Relaxed point defects in MoTe2As2 (P3)

Each is one defect in a periodic cell, named by the atoms that it adds and removes. Nearby atoms may have rearranged, and its site needn't be the most stable one. Unless it was free, the lattice is the bulk crystal's, which may come from another functional.

One Mo vacancy (As42Mo20Te42, charge -3, atomic moments summing to 2.1 μB), relaxed in r2SCAN+rVV10:
104
Lattice="9.3962 0 -12.4373 -4.6981 8.1373 -12.4373 4.6981 8.1373 12.4373" pbc="T T T"
As 4.697 8.13 -19.553
As 5.359 6.252 -18.078
As 2.718 8.52 -18.1
As 6.005 9.674 -18.106
Te 6.077 6.586 -14.251
Te -0.691 8.913 -14.251
Te 8.053 12.415 -14.257
Te 6.771 3.039 -14.196
Te 2.679 7.718 -14.243
Te 5.344 10.09 -14.25
Mo 5.392 4.639 -12.47
Mo 2.006 5.75 -12.462
Mo -1.196 6.926 -12.451
Mo 8.095 6.988 -12.458
Mo 4.708 8.128 -12.472
Mo 1.331 9.298 -12.473
Mo 7.375 10.481 -12.471
Mo 3.98 11.645 -12.464
Mo 6.606 13.852 -12.45
Mo 8.807 3.657 -12.445
Te 6.765 3.055 -10.726
Te 3.384 4.232 -10.682
Te 6.056 6.584 -10.68
Te 2.685 7.735 -10.692
Te -0.672 8.908 -10.68
Te 8.744 8.946 -10.69
Te 5.355 10.077 -10.686
Te 1.979 11.241 -10.681
Te 8.044 12.405 -10.673
Te 0.029 5.401 -10.609
Te 9.429 5.496 -10.597
Te 4.649 13.551 -10.627
As 4.698 8.137 -7.062
As 6.658 2.328 -6.97
As 10.097 3.524 -7.005
As -1.997 5.76 -6.959
As 7.403 5.819 -6.989
As 1.335 6.951 -6.971
As -1.313 9.333 -6.959
As 5.355 11.638 -6.971
As 5.996 15.113 -6.984
As 4.01 4.605 -6.888
As 8.1 9.311 -6.873
As 1.983 10.49 -6.887
As 8.748 12.736 -6.929
As 3.32 1.164 -6.748
As 0.669 3.428 -6.736
As 10.785 7.009 -6.742
As 11.42 10.433 -6.718
As -0.648 12.81 -6.746
As 2.627 13.966 -6.741
As 8.059 3.869 -5.626
As 5.375 6.238 -5.631
As -0.685 7.371 -5.597
As 2.712 8.51 -5.622
As 6.005 9.678 -5.617
As 6.711 13.195 -5.595
As 2.021 5.093 -5.491
As 8.669 7.344 -5.494
As 3.393 11.981 -5.49
As 4.737 2.731 -5.45
As -1.358 3.933 -5.403
As 11.365 4.992 -5.44
As -0.013 10.809 -5.445
As 9.361 10.879 -5.415
As 4.081 15.493 -5.435
As 1.38 1.575 -5.255
As 12.033 8.544 -5.242
As 0.67 14.289 -5.244
Te 0.035 5.486 -1.869
Te 8.682 8.887 -1.881
Te 2.031 11.24 -1.853
Te 4.717 13.54 -1.863
Te 6.681 3.102 -1.824
Te 3.349 4.296 -1.847
Te 9.355 5.422 -1.849
Te 6.044 6.599 -1.807
Te 2.695 7.752 -1.812
Te -0.656 8.941 -1.809
Te 5.355 10.095 -1.792
Te 8.083 12.376 -1.821
Te 0.659 1.92 -1.659
Te 12.117 7.718 -1.654
Te 1.339 14.769 -1.651
Mo 2.779 2.413 -0.016
Mo 5.339 4.676 -0.027
Mo 2.011 5.828 -0.014
Mo 8.055 6.987 -0.018
Mo 4.697 8.14 -0.021
Mo 10.575 9.238 -0.018
Mo 1.391 9.321 -0.025
Mo 7.403 10.43 -0.027
Mo 4.009 11.661 -0.016
Mo 0.683 12.666 -0.021
Te 0.683 1.929 1.675
Te 12.09 7.732 1.67
Te 1.33 14.749 1.653
Te 3.354 4.298 1.807
Te 6.032 6.595 1.772
Te 2.7 7.768 1.782
Te 8.682 8.886 1.837
Te 5.367 10.085 1.757
Te 2.03 11.243 1.811
As 4.691 8.126 5.86

One Mo vacancy (As42Mo20Te42, charge -5, atomic moments summing to 0.6 μB), relaxed in r2SCAN+rVV10:
104
Lattice="9.3962 0 -12.4373 -4.6981 8.1373 -12.4373 4.6981 8.1373 12.4373" pbc="T T T"
As 4.693 8.225 -19.576
As 5.381 6.223 -18.309
As 2.734 8.514 -18.039
As 6.006 9.621 -17.971
Te 6.022 6.57 -14.251
Te 5.268 10.041 -14.303
Te 7.994 12.33 -14.305
Te 6.745 3.085 -14.234
Te 2.627 7.718 -14.219
Te -0.677 8.943 -14.206
Mo 5.365 4.623 -12.456
Mo 8.054 6.961 -12.473
Mo 4.653 8.125 -12.458
Mo 7.232 10.377 -12.521
Mo 6.617 13.918 -12.481
Mo 8.764 3.523 -12.424
Mo 2.006 5.785 -12.417
Mo -1.265 7.1 -12.355
Mo 1.335 9.315 -12.406
Mo 4.03 11.608 -12.442
Te 8.139 12.338 -10.87
Te 8.744 8.947 -10.758
Te 6.728 3.095 -10.666
Te 3.352 4.21 -10.665
Te 6.034 6.583 -10.677
Te 7.41 15.81 -10.662
Te 10.078 1.998 -10.575
Te -0.022 5.385 -10.645
Te 9.4 5.468 -10.636
Te 2.682 7.729 -10.634
Te 5.351 10.039 -10.636
Te 2.036 11.243 -10.624
Te 4.718 13.517 -10.615
Te -3.307 6.7 -10.52
Te -0.628 8.966 -10.55
As -1.978 5.862 -7.234
As 8.679 12.82 -7.242
As 8.017 9.278 -7.072
As 0.726 3.481 -7.04
As 1.35 7.004 -6.975
As 4.669 8.155 -6.991
As 6.699 2.359 -6.86
As 4.042 4.633 -6.898
As 7.389 5.797 -6.885
As 5.28 11.66 -6.945
As 5.97 15.155 -6.931
As 3.373 1.141 -6.789
As 10.744 6.948 -6.848
As -1.301 9.403 -6.833
As 10.105 3.56 -6.732
As 1.959 10.545 -6.719
As -0.693 12.786 -6.569
As 2.634 13.956 -6.621
As -1.385 3.893 -5.82
As 9.411 10.915 -5.833
As 6.775 13.186 -5.681
As 1.979 5.059 -5.59
As 5.343 6.252 -5.559
As -0.721 7.313 -5.644
As 8.69 7.437 -5.558
As 6.049 9.716 -5.638
As 2.691 8.514 -5.535
As 4.705 2.744 -5.442
As 8.021 3.899 -5.433
As 4.074 15.525 -5.356
As 3.406 11.996 -5.323
As 11.36 5.108 -5.246
As -0.019 10.821 -5.227
Te 2.744 7.67 -1.853
Te 0.704 1.951 -1.752
Te 6.691 3.091 -1.77
Te 3.367 4.249 -1.761
Te 0.036 5.428 -1.802
Te 9.367 5.394 -1.841
Te 6.057 6.569 -1.756
Te 12.168 7.698 -1.757
Te -0.66 8.905 -1.82
Te 8.76 8.874 -1.784
Te 5.375 10.019 -1.838
Te 8.028 12.36 -1.786
Te 1.991 11.233 -1.709
Te 4.644 13.559 -1.72
Te 1.384 14.672 -1.592
Mo 1.434 9.135 -0.057
Mo 5.371 4.639 0.032
Mo 2.057 5.819 0.024
Mo 8.075 6.921 0.012
Mo 4.692 8.126 0.01
Mo 10.782 9.271 -0.006
Mo 7.368 10.387 -0.001
Mo 4.154 11.51 0.012
Mo 0.034 0.097 0.07
Mo 2.709 2.341 0.06
Te 1.93 11.322 1.554
Te 3.369 4.283 1.845
Te 6.056 6.579 1.808
Te 8.766 8.872 1.781
Te 2.711 7.752 1.854
Te 5.391 10.005 1.854
As 2.032 10.406 5.237
As 4.715 8.079 5.636
As 2.635 8.634 6.869
As 6.009 9.756 6.926
As 5.335 6.267 7.222

One As vacancy (As41Mo21Te42, charge +1), relaxed in r2SCAN+rVV10:
104
Lattice="9.3962 0 -12.4373 -4.6981 8.1373 -12.4373 4.6981 8.1373 12.4373" pbc="T T T"
Mo 4.7 8.137 -24.825
As 4.713 8.509 -19.416
As 5.499 6.515 -18.053
As 2.748 8.58 -17.918
Te 6.708 3.104 -14.191
Te 3.348 4.274 -14.168
Te 6.049 6.581 -14.184
Te 2.685 7.743 -14.157
Te 5.383 10.068 -14.218
Te 2.021 11.233 -14.189
Te 8.072 12.404 -14.196
Te -0.659 8.897 -14.132
Mo 8.718 3.502 -12.393
Mo 5.371 4.651 -12.386
Mo 2.007 5.818 -12.355
Mo 8.067 6.971 -12.404
Mo 4.721 8.139 -12.394
Mo 1.374 9.314 -12.354
Mo 7.394 10.454 -12.419
Mo 4.053 11.631 -12.41
Mo 6.719 13.945 -12.393
Mo -1.351 6.959 -12.331
Te 10.04 1.946 -10.604
Te 6.711 3.106 -10.592
Te 3.358 4.251 -10.588
Te 0.004 5.403 -10.557
Te 9.401 5.431 -10.596
Te -3.396 6.589 -10.57
Te 6.06 6.588 -10.599
Te 2.732 7.763 -10.588
Te -0.663 8.935 -10.604
Te 8.741 8.909 -10.623
Te 5.395 10.081 -10.613
Te 2.041 11.293 -10.63
Te 8.052 12.381 -10.608
Te 4.711 13.565 -10.599
Te 7.382 15.888 -10.588
As -1.437 9.281 -7.662
As 1.468 6.865 -7.283
As -2.126 5.699 -7.164
As 2.159 10.466 -7.181
As 4.807 8.111 -7.057
As 9.912 3.158 -6.959
As 0.658 3.439 -6.947
As 7.416 5.798 -6.882
As 10.678 6.835 -6.891
As 11.361 10.397 -6.856
As 5.45 11.671 -6.896
As 2.7 13.966 -6.89
As 3.343 1.175 -6.757
As 4.05 4.574 -6.838
As 8.108 9.374 -6.837
As 8.754 12.946 -6.809
As 6.036 15.143 -6.816
As 6.578 2.354 -6.744
As -0.681 7.456 -6.232
As -0.092 10.714 -6.19
As 2.684 8.474 -5.841
As -1.357 3.917 -5.596
As 11.379 4.745 -5.633
As 1.958 5.092 -5.631
As 5.37 6.227 -5.553
As 6.022 9.677 -5.555
As 3.351 11.969 -5.595
As 8.081 3.843 -5.469
As 8.73 7.357 -5.481
As 9.425 10.953 -5.424
As 6.72 13.227 -5.425
As 4.006 15.489 -5.414
As 4.618 2.728 -5.301
Te 3.345 4.26 -1.762
Te 0 5.428 -1.768
Te 9.414 5.431 -1.766
Te 6.057 6.595 -1.762
Te 2.692 7.747 -1.771
Te -0.657 8.907 -1.777
Te 8.73 8.92 -1.75
Te 2.022 11.248 -1.751
Te 0.661 1.946 -1.739
Te 12.087 7.743 -1.741
Te 5.367 10.09 -1.743
Te 4.693 13.571 -1.72
Te 1.368 14.738 -1.735
Mo 5.366 4.663 0.025
Mo 2.01 5.819 0.033
Mo 8.066 6.968 0.038
Mo 4.701 8.135 0.03
Mo 1.353 9.3 0.025
Mo 10.748 9.303 0.045
Mo 0.675 12.797 0.048
Mo 2.674 2.33 0.06
Mo 7.381 10.457 0.05
Mo 4.033 11.624 0.064
Te 3.346 4.278 1.813
Te 6.041 6.595 1.829
Te 2.692 7.759 1.83
Te 8.736 8.902 1.836
Te 5.373 10.05 1.846
Te 2.007 11.235 1.834
As 3.972 4.736 5.3
As 4.681 8.102 5.538
As 5.319 6.119 6.874
As 2.657 8.414 6.923
As 5.965 9.682 6.957

One As vacancy (As41Mo21Te42, charge -1), relaxed in r2SCAN+rVV10:
104
Lattice="9.3962 0 -12.4373 -4.6981 8.1373 -12.4373 4.6981 8.1373 12.4373" pbc="T T T"
As 5.437 6.597 -18.037
As 5.713 9.225 -17.998
As 2.628 8.681 -17.617
Te -0.666 8.903 -14.25
Te 6.716 3.089 -14.227
Te 6.057 6.569 -14.232
Te 2.694 7.709 -14.237
Te 5.372 10.075 -14.25
Te 8.058 12.398 -14.244
Mo 4.71 8.128 -12.453
Mo 1.353 9.288 -12.466
Mo 7.388 10.451 -12.455
Mo 4.035 11.626 -12.454
Mo 8.73 3.483 -12.428
Mo 5.371 4.638 -12.433
Mo 2.013 5.792 -12.431
Mo -1.328 6.967 -12.439
Mo 8.066 6.957 -12.438
Mo 6.71 13.936 -12.436
Te 2.696 7.75 -10.657
Te -0.649 8.907 -10.656
Te 8.735 8.902 -10.661
Te 5.372 10.066 -10.659
Te 2.017 11.233 -10.674
Te 8.053 12.38 -10.655
Te 6.715 3.095 -10.634
Te 3.352 4.243 -10.646
Te 0.001 5.419 -10.633
Te 9.402 5.415 -10.63
Te -3.35 6.586 -10.643
Te 6.04 6.585 -10.645
Te 4.699 13.553 -10.637
Te 7.397 15.875 -10.635
As 9.972 3.22 -6.956
As 7.408 5.841 -6.961
As 1.361 6.984 -6.952
As 4.737 8.182 -7.029
As 5.413 11.716 -6.952
As 0.677 3.495 -6.902
As 4.015 4.649 -6.911
As -1.986 5.828 -6.86
As 10.71 6.864 -6.929
As 8.117 9.432 -6.916
As 1.953 10.465 -6.876
As 11.406 10.454 -6.898
As -0.688 12.69 -6.884
As 8.8 13.052 -6.922
As 2.681 13.97 -6.918
As 3.402 1.189 -6.831
As -1.426 9.249 -6.775
As 6.684 2.292 -6.738
As 6.162 15.28 -6.709
As 11.325 4.844 -5.571
As 5.374 6.257 -5.616
As 8.73 7.422 -5.563
As 2.745 8.525 -5.597
As 6.05 9.744 -5.611
As 3.371 12.04 -5.559
As -1.329 3.841 -5.5
As 8.081 3.925 -5.535
As 2.026 5.076 -5.544
As -0.59 7.34 -5.497
As 9.444 11.042 -5.528
As 6.774 13.224 -5.506
As 4.024 15.51 -5.47
As 4.673 2.786 -5.421
As -0.039 10.823 -5.418
Te 0.663 1.938 -1.792
Te 6.719 3.093 -1.824
Te 3.353 4.257 -1.808
Te 0.002 5.41 -1.803
Te 9.404 5.425 -1.812
Te 6.055 6.589 -1.802
Te 2.686 7.73 -1.798
Te 12.082 7.732 -1.789
Te -0.667 8.899 -1.806
Te 8.735 8.908 -1.8
Te 5.363 10.074 -1.793
Te 2.019 11.234 -1.805
Te 8.06 12.387 -1.794
Te 4.704 13.552 -1.803
Te 1.361 14.724 -1.796
Mo 2.691 2.311 -0.012
Mo 5.371 4.644 -0.021
Mo 2.009 5.801 -0.002
Mo 8.064 6.963 -0.005
Mo 4.7 8.127 -0.007
Mo 1.35 9.292 -0.013
Mo 10.748 9.288 0.005
Mo 7.386 10.445 -0.004
Mo 4.029 11.623 0.001
Mo 0.672 12.786 -0.009
Mo 0.005 16.263 -0.008
Te 0.681 1.916 1.791
Te 3.357 4.248 1.776
Te 6.038 6.576 1.786
Te 2.689 7.746 1.792
Te 8.733 8.896 1.79
Te 5.371 10.06 1.794
Te 2.011 11.24 1.781
As 4.685 8.119 5.458
As 5.327 6.195 6.865
As 2.676 8.454 6.867
As 6.017 9.662 6.882

One As vacancy (As41Mo21Te42, charge -3), loosely relaxed in r2SCAN+rVV10:
104
Lattice="9.3962 0 -12.4373 -4.6981 8.1373 -12.4373 4.6981 8.1373 12.4373" pbc="T T T"
Mo 4.701 8.138 -24.849
As 4.634 8.184 -19.538
As 5.893 9.894 -18.288
As 2.714 8.717 -18.089
As 5.322 6.344 -18.027
Te 6.726 3.107 -14.194
Te 3.37 4.266 -14.218
Te 6.066 6.587 -14.205
Te 2.698 7.739 -14.226
Te -0.67 8.921 -14.214
Te 5.377 10.07 -14.224
Te 8.052 12.404 -14.224
Mo 8.738 3.501 -12.383
Mo 5.374 4.66 -12.409
Mo 2.013 5.812 -12.424
Mo -1.328 6.97 -12.417
Mo 8.062 6.973 -12.402
Mo 4.709 8.13 -12.422
Mo 1.364 9.303 -12.442
Mo 7.389 10.461 -12.425
Mo 4.043 11.629 -12.433
Mo 6.709 13.947 -12.417
Te 2.023 11.251 -10.651
Te 10.076 1.929 -10.593
Te 6.709 3.109 -10.61
Te 3.346 4.255 -10.633
Te 0.008 5.422 -10.617
Te 9.407 5.442 -10.589
Te -3.351 6.587 -10.621
Te 6.045 6.59 -10.595
Te 2.692 7.754 -10.627
Te -0.639 8.911 -10.637
Te 8.746 8.918 -10.627
Te 5.375 10.071 -10.628
Te 8.053 12.397 -10.63
Te 4.697 13.564 -10.621
Te 7.381 15.893 -10.614
As 10.131 3.597 -7.38
As 4.731 8.071 -7.061
As 6.571 2.404 -7.046
As 10.671 7.03 -6.981
As -0.6 12.81 -6.952
As -2.026 5.833 -6.883
As 1.31 6.968 -6.892
As 8.067 9.244 -6.913
As -1.363 9.326 -6.95
As 1.995 10.456 -6.879
As 5.389 11.626 -6.908
As 2.721 13.976 -6.857
As 6.059 15.158 -6.859
As 3.347 1.193 -6.813
As 0.64 3.499 -6.816
As 3.989 4.628 -6.846
As 7.54 5.176 -6.806
As 11.375 10.456 -6.831
As 8.735 12.774 -6.843
As 11.332 4.991 -5.79
As 5.505 6.142 -5.663
As 8.629 7.161 -5.634
As 2.769 8.498 -5.598
As 6.016 9.616 -5.618
As 4.728 2.734 -5.485
As -1.398 3.906 -5.469
As 1.984 5.083 -5.463
As -0.69 7.406 -5.516
As 9.349 10.83 -5.457
As -0.047 10.875 -5.534
As 3.368 12.006 -5.519
As 6.707 13.165 -5.486
As 4.055 15.526 -5.468
Te 6.731 3.109 -1.805
Te 3.352 4.26 -1.781
Te -0.001 5.424 -1.764
Te 9.406 5.427 -1.799
Te 6.058 6.597 -1.798
Te 2.689 7.736 -1.783
Te 12.087 7.744 -1.764
Te -0.664 8.909 -1.776
Te 8.738 8.912 -1.8
Te 5.369 10.086 -1.789
Te 2.016 11.24 -1.788
Te 4.703 13.565 -1.79
Te 1.356 14.737 -1.765
Te 0.662 1.955 -1.745
Mo 2.688 2.328 0.031
Mo 5.376 4.658 -0.007
Mo 2.017 5.814 0.021
Mo 8.067 6.978 0.006
Mo 4.709 8.141 0.002
Mo 1.362 9.299 0.01
Mo 10.741 9.299 0.018
Mo 7.389 10.455 0.003
Mo 4.034 11.63 0.013
Mo 0.671 12.787 0.011
Te 3.365 4.267 1.805
Te 6.044 6.593 1.803
Te 2.707 7.759 1.812
Te 8.732 8.91 1.81
Te 5.376 10.07 1.809
Te 2.021 11.245 1.804
As 4.669 8.142 5.539
As 5.38 6.221 6.917
As 2.642 8.488 6.919
As 5.968 9.671 6.961

One As vacancy (As41Mo21Te42, charge -2, atomic moments summing to 0.5 μB), loosely relaxed in r2SCAN+rVV10:
104
Lattice="9.3962 0 -12.4373 -4.6981 8.1373 -12.4373 4.6981 8.1373 12.4373" pbc="T T T"
As 4.632 8.187 -19.467
As 5.917 9.871 -18.204
As 5.321 6.306 -18.001
As 2.714 8.716 -18.004
Te 6.725 3.103 -14.211
Te 3.371 4.265 -14.223
Te 6.067 6.587 -14.216
Te 2.699 7.734 -14.233
Te -0.668 8.918 -14.228
Te 5.378 10.071 -14.234
Te 8.058 12.404 -14.239
Mo 1.364 9.305 -12.456
Mo 8.736 3.496 -12.404
Mo 5.38 4.655 -12.423
Mo 2.016 5.81 -12.428
Mo -1.326 6.971 -12.425
Mo 8.069 6.974 -12.42
Mo -4.69 8.136 -12.426
Mo 4.712 8.131 -12.434
Mo 7.393 10.461 -12.442
Mo 4.04 11.629 -12.446
Mo 6.712 13.944 -12.434
Te -0.639 8.917 -10.651
Te 2.022 11.25 -10.664
Te 10.076 1.927 -10.608
Te 6.714 3.103 -10.626
Te 3.358 4.256 -10.639
Te 0.01 5.427 -10.621
Te 9.409 5.438 -10.605
Te -3.349 6.589 -10.629
Te 6.051 6.593 -10.617
Te 2.695 7.759 -10.641
Te 8.743 8.918 -10.643
Te 5.377 10.074 -10.644
Te 8.054 12.395 -10.646
Te 4.702 13.559 -10.638
Te 7.387 15.885 -10.63
As 10.126 3.57 -7.296
As 10.691 6.996 -6.983
As 4.727 8.075 -7.017
As -0.596 12.795 -6.954
As 6.649 2.504 -6.892
As -2.033 5.829 -6.877
As 1.304 6.961 -6.879
As 8.05 9.207 -6.896
As -1.37 9.323 -6.933
As 2.001 10.451 -6.888
As 5.384 11.638 -6.902
As 2.719 13.97 -6.863
As 3.336 1.185 -6.82
As 0.634 3.5 -6.822
As 3.963 4.627 -6.834
As 7.501 5.277 -6.827
As 11.37 10.464 -6.847
As 8.714 12.771 -6.85
As 6.05 15.196 -6.848
As 11.352 4.985 -5.754
As 5.449 6.144 -5.613
As 8.678 7.162 -5.579
As 2.745 8.498 -5.582
As 6.018 9.627 -5.592
As 4.694 2.736 -5.458
As -1.401 3.899 -5.47
As -0.701 7.405 -5.508
As 9.347 10.806 -5.473
As -0.032 10.867 -5.531
As 3.364 12.003 -5.519
As 6.697 13.205 -5.495
As 4.038 15.525 -5.462
As 1.967 5.074 -5.45
Te 0.662 1.952 -1.769
Te 6.732 3.11 -1.824
Te 3.354 4.262 -1.795
Te 0.005 5.423 -1.784
Te 9.405 5.424 -1.809
Te 6.058 6.598 -1.8
Te 2.691 7.738 -1.784
Te 12.089 7.742 -1.779
Te -0.659 8.911 -1.791
Te 8.736 8.912 -1.8
Te 5.369 10.086 -1.786
Te 2.021 11.241 -1.79
Te 4.705 13.564 -1.792
Te 1.362 14.736 -1.779
Mo 2.688 2.326 0.013
Mo 5.377 4.655 -0.018
Mo 2.018 5.81 0.012
Mo 8.068 6.973 -0.002
Mo 4.709 8.139 0
Mo 1.359 9.302 0.003
Mo 10.745 9.299 0.008
Mo 7.391 10.457 0.001
Mo 4.035 11.633 0.011
Mo 0.675 12.792 0.001
Te 3.367 4.262 1.794
Te 6.047 6.587 1.795
Te 2.704 7.756 1.804
Te 8.735 8.906 1.798
Te 5.379 10.071 1.805
Te 2.018 11.248 1.796
As 4.676 8.141 5.524
As 5.373 6.218 6.905
As 2.638 8.488 6.896
As 5.979 9.67 6.952

One Te vacancy (As42Mo21Te41, charge -2), relaxed in r2SCAN+rVV10:
104
Lattice="9.3962 0 -12.4373 -4.6981 8.1373 -12.4373 4.6981 8.1373 12.4373" pbc="T T T"
As 4.709 8.162 -19.258
As 5.346 6.196 -17.902
As 2.662 8.538 -17.91
As 5.998 9.701 -17.794
Te -0.624 8.907 -14.251
Te 7.941 12.377 -14.27
Te 6.716 3.123 -14.25
Te 6.012 6.701 -14.205
Te 2.814 7.777 -14.177
Te 8.527 8.984 -14.16
Te 2.236 11.177 -14.156
Mo 8.741 3.498 -12.45
Mo 5.36 4.663 -12.45
Mo -1.331 6.975 -12.457
Mo 2.022 5.787 -12.447
Mo 8.013 6.923 -12.42
Mo 1.371 9.241 -12.432
Mo 7.121 10.599 -12.395
Mo 4.324 11.62 -12.371
Mo 6.7 13.948 -12.418
Mo 4.746 8.13 -12.274
Te 6.714 3.106 -10.676
Te 3.343 4.225 -10.673
Te -0.01 5.4 -10.67
Te 8.661 8.97 -10.733
Te 2.121 11.242 -10.72
Te 9.415 5.421 -10.639
Te 6.039 6.536 -10.58
Te 2.68 7.706 -10.605
Te -0.649 8.904 -10.649
Te 8.043 12.391 -10.64
Te 4.7 13.575 -10.602
Te 5.35 10.019 -10.457
As 4.681 8.131 -7.048
As 5.367 11.659 -6.963
As 3.378 1.18 -6.894
As 6.695 2.332 -6.85
As 0.667 3.504 -6.923
As 4.018 4.629 -6.899
As 7.392 5.791 -6.929
As 1.29 6.981 -6.885
As 10.727 6.965 -6.927
As 8.075 9.314 -6.948
As 1.954 10.475 -6.907
As 11.387 10.481 -6.907
As -0.685 12.752 -6.863
As 8.728 12.789 -6.878
As 2.68 13.952 -6.941
As 6.04 15.125 -6.885
As 10.067 3.466 -6.81
As -2.016 5.835 -6.834
As -1.378 9.312 -6.734
As 5.354 6.247 -5.595
As 8.707 7.377 -5.55
As 2.715 8.538 -5.588
As 6.012 9.679 -5.636
As 3.353 12.02 -5.56
As 4.682 2.732 -5.461
As -1.338 3.866 -5.509
As 8.03 3.903 -5.472
As 2.004 5.052 -5.517
As 11.402 5.079 -5.482
As 9.381 10.849 -5.496
As 6.694 13.177 -5.515
As 4.004 15.501 -5.522
As -0.669 7.357 -5.406
As 0.014 10.879 -5.41
Te 0.674 1.946 -1.807
Te 3.389 4.237 -1.829
Te 9.475 5.344 -1.849
Te -0.022 5.438 -1.814
Te 6.077 6.562 -1.834
Te 2.647 7.722 -1.837
Te 12.086 7.727 -1.792
Te 8.743 8.89 -1.829
Te 5.351 10.071 -1.838
Te 1.974 11.233 -1.845
Te 8.063 12.401 -1.822
Te 4.711 13.575 -1.827
Te 1.346 14.726 -1.809
Mo 4.693 8.115 -0.059
Mo 4.006 11.625 -0.05
Mo 0.009 0.004 -0.018
Mo 2.71 2.304 -0.028
Mo 5.405 4.642 -0.041
Mo 2.008 5.788 -0.034
Mo 8.088 6.937 -0.036
Mo 1.329 9.301 -0.049
Mo 10.751 9.303 -0.029
Mo 7.379 10.442 -0.048
Mo 0.632 12.781 -0.039
Te 3.387 4.249 1.747
Te 6.046 6.576 1.741
Te 2.673 7.747 1.743
Te 8.729 8.896 1.74
Te 5.351 10.056 1.734
Te 1.985 11.233 1.732
Te 0.693 1.938 1.776
Te 12.095 7.769 1.787
Te 1.339 14.711 1.764
As 4.687 8.142 5.427
As 5.355 6.243 6.86
As 2.699 8.534 6.857
As 6.016 9.676 6.857

One Te vacancy (As42Mo21Te41, charge -1, atomic moments summing to 0.9 μB), loosely relaxed in r2SCAN+rVV10:
104
Lattice="9.3962 0 -12.4373 -4.6981 8.1373 -12.4373 4.6981 8.1373 12.4373" pbc="T T T"
As 4.707 8.164 -19.242
As 5.343 6.197 -17.89
As 2.656 8.541 -17.906
As 5.997 9.706 -17.782
Te 6.711 3.113 -14.254
Te 3.372 4.272 -14.261
Te 6.033 6.698 -14.206
Te 2.8 7.791 -14.188
Te -0.631 8.908 -14.248
Te 8.592 8.968 -14.214
Te 2.192 11.193 -14.188
Te 7.94 12.32 -14.237
Mo 8.73 3.496 -12.457
Mo 5.374 4.669 -12.457
Mo 2.027 5.806 -12.452
Mo -1.332 6.967 -12.46
Mo 8.043 6.988 -12.431
Mo 1.374 9.281 -12.438
Mo 7.194 10.46 -12.387
Mo 4.209 11.596 -12.351
Mo 6.698 13.915 -12.422
Mo 4.754 8.171 -12.318
Te 6.713 3.102 -10.679
Te 3.353 4.238 -10.686
Te 0 5.41 -10.67
Te 9.413 5.428 -10.658
Te -0.655 8.906 -10.663
Te 8.714 8.951 -10.686
Te 2.067 11.25 -10.678
Te 8.042 12.352 -10.652
Te 7.39 15.886 -10.655
Te 6.048 6.563 -10.599
Te 2.686 7.729 -10.614
Te 4.694 13.561 -10.603
Te 5.354 10.041 -10.476
As 4.677 8.134 -7.045
As 5.367 11.66 -6.961
As 3.375 1.183 -6.894
As 0.662 3.508 -6.919
As 4.014 4.63 -6.895
As 7.388 5.793 -6.933
As 1.287 6.982 -6.878
As 10.726 6.964 -6.927
As 8.07 9.318 -6.938
As 1.951 10.473 -6.901
As 11.384 10.485 -6.902
As -0.691 12.752 -6.858
As 8.727 12.795 -6.87
As 2.68 13.956 -6.947
As 6.038 15.127 -6.884
As 6.694 2.334 -6.846
As 10.068 3.467 -6.801
As -2.021 5.834 -6.824
As -1.381 9.313 -6.725
As 5.352 6.249 -5.597
As 8.705 7.376 -5.552
As 2.713 8.54 -5.583
As 6.007 9.682 -5.631
As 3.351 12.025 -5.565
As 4.678 2.733 -5.46
As -1.339 3.865 -5.502
As 8.026 3.909 -5.473
As 2 5.052 -5.513
As 11.4 5.083 -5.475
As 9.378 10.852 -5.491
As 6.689 13.18 -5.513
As 4 15.502 -5.525
As -0.672 7.356 -5.402
As 0.013 10.881 -5.406
Te 0.666 1.938 -1.809
Te 3.383 4.242 -1.831
Te 9.451 5.317 -1.825
Te -0.02 5.445 -1.812
Te 6.074 6.569 -1.834
Te 2.663 7.731 -1.837
Te 12.08 7.701 -1.793
Te 8.743 8.881 -1.832
Te 5.363 10.077 -1.84
Te 1.998 11.239 -1.846
Te 4.719 13.578 -1.829
Te 1.343 14.717 -1.811
Mo 4.7 8.125 -0.058
Mo 7.39 10.445 -0.051
Mo 2.7 2.312 -0.031
Mo 5.398 4.644 -0.04
Mo 2.015 5.8 -0.038
Mo 8.081 6.933 -0.032
Mo 1.338 9.308 -0.049
Mo 10.749 9.292 -0.033
Mo 4.023 11.629 -0.048
Mo 0.642 12.765 -0.038
Te 3.374 4.254 1.746
Te 6.043 6.581 1.745
Te 2.688 7.752 1.742
Te 8.731 8.895 1.741
Te 5.367 10.062 1.737
Te 2.007 11.237 1.737
Te 0.682 1.934 1.77
Te 1.338 14.705 1.764
As 4.685 8.144 5.426
As 5.356 6.244 6.854
As 2.696 8.534 6.855
As 6.013 9.678 6.856
Mo 4.701 8.13 12.417
